Relaxed structures: R-3m KNdS2(0001) on F-43m GaAs(111)B

4 cells of KNdS2(0001) on 4 of GaAs(111)B, with [11-20] along [10-1]; the film is strained by −4.2% and −4.2% in the plane and +3.9% along its normal. The learned potential PET-MAD placed the film on the substrate, for up to three pairs of terminations. DFT then relaxed up to 6 Å on each side of the interface, with the rest of the substrate held and the rest of the film rigid, and the same atoms of each slab alone.

The interface (28 As, 28 Ga, 12 K, 12 Nd and 24 S atoms), relaxed in r2SCAN+rVV10:
104
Lattice="7.9899 0 0 -3.9949 6.9194 0 0 0 57.6" pbc="T T F"
As -0.003 0.291 6.648
Ga 3.992 2.481 6.564
As -1.746 3.308 6.646
As 1.741 3.31 6.645
Ga -2.154 5.673 6.564
Ga 2.153 5.671 6.56
As 0 6.915 6.708
Ga 0.002 0.004 9.129
Ga -1.991 3.454 9.129
Ga 1.993 3.455 9.126
Ga 0.003 6.918 9.203
As 1.993 1.155 9.993
As 6.001 1.155 9.994
As 0.002 4.604 9.993
As 3.996 4.611 9.983
Ga 1.998 1.153 12.43
Ga 5.992 1.153 12.43
Ga 0 4.613 12.43
Ga 3.995 4.613 12.43
As 0 2.307 13.246
As 3.995 2.307 13.246
As -1.998 5.766 13.246
As 1.998 5.766 13.246
Ga 0 2.307 15.692
Ga 3.995 2.307 15.692
Ga -1.998 5.766 15.692
Ga 1.998 5.766 15.692
As 0 0 16.507
As 3.995 0 16.507
As -1.997 3.46 16.507
As 1.997 3.46 16.507
Ga 0 0 18.954
Ga 3.995 0 18.954
Ga -1.997 3.46 18.954
Ga 1.997 3.46 18.954
As 1.998 1.153 19.769
As 5.992 1.153 19.769
As 0 4.613 19.769
As 3.995 4.613 19.769
Ga 1.998 1.153 22.216
Ga 5.992 1.153 22.216
Ga 0 4.613 22.216
Ga 3.995 4.613 22.216
As 3.993 2.309 22.998
As -2.006 5.764 22.989
As 2.004 5.766 22.981
As -0.003 2.314 23.159
Ga 3.975 2.173 25.42
Ga -1.953 5.791 25.414
Ga 1.951 5.804 25.405
Ga -0.024 2.442 25.69
As 2.165 3.562 26.429
As 5.776 3.558 26.443
As -0.002 6.832 26.385
As 3.994 6.863 26.351
Ga 3.952 4.936 28.024
K 3.963 1.763 28.794
K -0.023 2.46 28.854
S 3.966 4.684 30.378
S 1.944 1.212 30.833
S 5.989 1.21 30.827
S -0.028 4.758 30.793
Nd -0.031 0.079 32.344
Nd -2.002 3.555 32.285
Nd 1.946 3.558 32.289
Nd 3.965 0.082 32.406
S -0.029 2.397 33.905
S 3.966 2.457 33.936
S -2.054 5.827 33.971
S 1.992 5.829 33.974
K 1.968 1.243 36.09
K 5.963 1.243 36.09
K -0.029 4.703 36.09
K 3.966 4.703 36.09
S -0.029 0.089 38.241
S 3.966 0.089 38.241
S -2.027 3.549 38.241
S 1.968 3.549 38.241
Nd -0.029 2.396 39.877
Nd 3.966 2.396 39.877
Nd -2.026 5.855 39.877
Nd 1.969 5.855 39.877
S 1.969 1.243 41.515
S 5.964 1.243 41.515
S -0.028 4.703 41.515
S 3.967 4.703 41.515
K -0.029 0.09 43.662
K 3.966 0.09 43.662
K -2.027 3.55 43.662
K 1.968 3.55 43.662
S -0.029 2.414 45.772
S 3.966 2.414 45.772
S -2.027 5.841 45.769
S 1.968 5.841 45.769
Nd 1.968 1.229 47.428
Nd 5.963 1.229 47.428
Nd -0.03 4.715 47.469
Nd 3.964 4.715 47.469
S -0.027 0.093 49.1
S 3.968 0.093 49.1
S -2.026 3.548 49.142
S 1.969 3.548 49.142
K -0.026 2.37 50.971
K 3.969 2.37 50.971

The strained slab of R-3m KNdS2(0001) alone (12 K, 12 Nd and 24 S atoms), relaxed in r2SCAN+rVV10:
48
Lattice="7.9899 0 0 -3.9949 6.9194 0 0 0 35.84" pbc="T T F"
K -0.025 2.421 6.924
K 3.97 2.42 6.924
S 1.973 1.242 8.732
S 5.968 1.242 8.732
S -0.023 4.697 8.767
S 3.972 4.697 8.767
Nd -0.025 0.069 10.348
Nd 3.97 0.069 10.348
Nd -2.022 3.562 10.386
Nd 1.973 3.562 10.386
S -0.025 2.377 11.985
S 3.97 2.377 11.985
S -2.023 5.87 11.98
S 1.972 5.87 11.98
K 1.974 1.24 14.134
K 5.968 1.24 14.134
K -0.024 4.699 14.134
K 3.971 4.699 14.134
S -0.024 0.085 16.286
S 3.971 0.085 16.286
S -2.022 3.545 16.286
S 1.973 3.545 16.286
Nd -0.024 2.392 17.922
Nd 3.971 2.392 17.922
Nd -2.021 5.851 17.922
Nd 1.974 5.851 17.922
S 1.974 1.24 19.56
S 5.969 1.24 19.56
S -0.023 4.699 19.56
S 3.972 4.699 19.56
K -0.024 0.086 21.707
K 3.971 0.086 21.707
K -2.022 3.546 21.707
K 1.974 3.546 21.707
S -0.024 2.41 23.817
S 3.971 2.41 23.817
S -2.022 5.837 23.814
S 1.973 5.837 23.814
Nd 1.973 1.225 25.473
Nd 5.968 1.225 25.473
Nd -0.025 4.711 25.514
Nd 3.97 4.711 25.514
S -0.022 0.09 27.145
S 3.973 0.09 27.145
S -2.021 3.544 27.187
S 1.974 3.544 27.187
K -0.021 2.366 29.016
K 3.974 2.366 29.016

The interface (28 As, 28 Ga, 12 K, 12 Nd and 24 S atoms), relaxed in r2SCAN+rVV10:
104
Lattice="7.9899 0 0 -3.9949 6.9194 0 0 0 60.48" pbc="T T F"
As -2.003 5.761 6.588
Ga -2.003 3.704 8.147
Ga -3.782 6.794 8.155
Ga -0.223 6.79 8.157
As 5.984 1.148 8.675
Ga 1.994 3.463 9.03
As 1.994 1.129 9.295
As -0.03 4.619 9.295
As 4.017 4.624 9.298
Ga 5.992 1.155 11.392
Ga 1.997 1.166 11.716
Ga 0.011 4.606 11.716
Ga 3.985 4.607 11.72
As 0 2.307 12.451
As 3.995 2.307 12.451
As -1.998 5.766 12.451
As 1.998 5.766 12.451
Ga 0 2.307 14.897
Ga 3.995 2.307 14.897
Ga -1.998 5.766 14.897
Ga 1.998 5.766 14.897
As 0 0 15.712
As 3.995 0 15.712
As -1.997 3.46 15.712
As 1.997 3.46 15.712
Ga 0 0 18.159
Ga 3.995 0 18.159
Ga -1.997 3.46 18.159
Ga 1.997 3.46 18.159
As 1.998 1.153 18.974
As 5.992 1.153 18.974
As 0 4.613 18.974
As 3.995 4.613 18.974
Ga 1.998 1.153 21.421
Ga 5.992 1.153 21.421
Ga 0 4.613 21.421
Ga 3.995 4.613 21.421
As 0 2.307 22.236
As 3.995 2.307 22.236
As -1.998 5.766 22.236
As 1.998 5.766 22.236
Ga -0.003 2.287 24.686
Ga 3.993 2.309 24.693
Ga -2.018 5.779 24.688
Ga 2.013 5.78 24.686
As 7.986 0.003 25.497
As -1.98 3.472 25.503
As 1.975 3.474 25.509
As -0.001 6.9 25.503
Ga 7.972 0.013 27.932
Ga 4.006 0.482 27.89
Ga 2.405 3.227 27.898
Ga 5.582 3.212 27.89
As 1.935 1.131 28.974
As 6.049 1.123 29.021
As 3.986 4.682 28.974
K 3.97 2.329 31.64
K -1.999 5.776 31.649
S 3.985 0.013 33.655
S -2.006 3.476 33.655
S 2.013 3.461 33.684
S -3.971 6.916 33.675
Nd 6.01 1.153 35.212
Nd 0.015 4.614 35.225
Nd 1.994 1.165 35.272
Nd 3.991 4.625 35.272
S -0.013 2.321 36.886
S 4.015 2.305 36.9
S -1.981 5.767 36.904
S 1.987 5.785 36.886
K 0.007 0.006 39.032
K 4.002 0.006 39.032
K -1.991 3.466 39.032
K 2.004 3.466 39.032
S 2.005 1.159 41.184
S 6 1.159 41.184
S 0.008 4.618 41.184
S 4.002 4.618 41.184
Nd 0.008 2.312 42.819
Nd 4.003 2.312 42.819
Nd -1.99 5.772 42.819
Nd 2.005 5.772 42.819
S 0.007 0.007 44.458
S 4.002 0.007 44.458
S -1.99 3.466 44.458
S 2.005 3.466 44.458
K 2.004 1.159 46.605
K 5.999 1.159 46.605
K 0.007 4.619 46.605
K 4.002 4.619 46.605
S 0.02 2.305 48.711
S 3.987 2.322 48.714
S -2.006 5.782 48.714
S 2.017 5.764 48.711
Nd -0.004 0.011 50.411
Nd -1.978 3.459 50.37
Nd 1.993 3.471 50.411
Nd 0.019 6.918 50.37
S 5.998 1.163 52.043
S 0.005 4.623 52.043
S 2.006 1.159 52.084
S 4.003 4.619 52.084
K 4.026 2.302 53.914
K -1.966 5.762 53.914
